Relaxed crystal structures

Y2ZnSe4 (Fd-3m), relaxed in r2SCAN:
{"group": "Fd-3m", "origin": 2, "cell": {"a": 11.463}, "sites": [["Y", "16c", 0, 0, 0], ["Zn", "8b", 0.375, 0.375, 0.375], ["Se", "32e", 0.249, 0.249, 0.249]]}

HgAl2Se4 (Fd-3m), relaxed in r2SCAN:
{"group": "Fd-3m", "origin": 2, "cell": {"a": 10.89}, "sites": [["Hg", "8a", 0.125, 0.125, 0.125], ["Al", "16d", 0.5, 0.5, 0.5], ["Se", "32e", 0.2642, 0.2642, 0.2642]]}

HgAl2Se4 (Fd-3m), relaxed in r2SCANh:
{"group": "Fd-3m", "origin": 2, "cell": {"a": 10.861}, "sites": [["Hg", "8a", 0.125, 0.125, 0.125], ["Al", "16d", 0.5, 0.5, 0.5], ["Se", "32e", 0.2641, 0.2641, 0.2641]]}

Lu2CdSe4 (Fd-3m), relaxed in r2SCAN:
{"group": "Fd-3m", "origin": 2, "cell": {"a": 11.556}, "sites": [["Lu", "16c", 0, 0, 0], ["Cd", "8b", 0.375, 0.375, 0.375], ["Se", "32e", 0.2423, 0.2423, 0.2423]]}
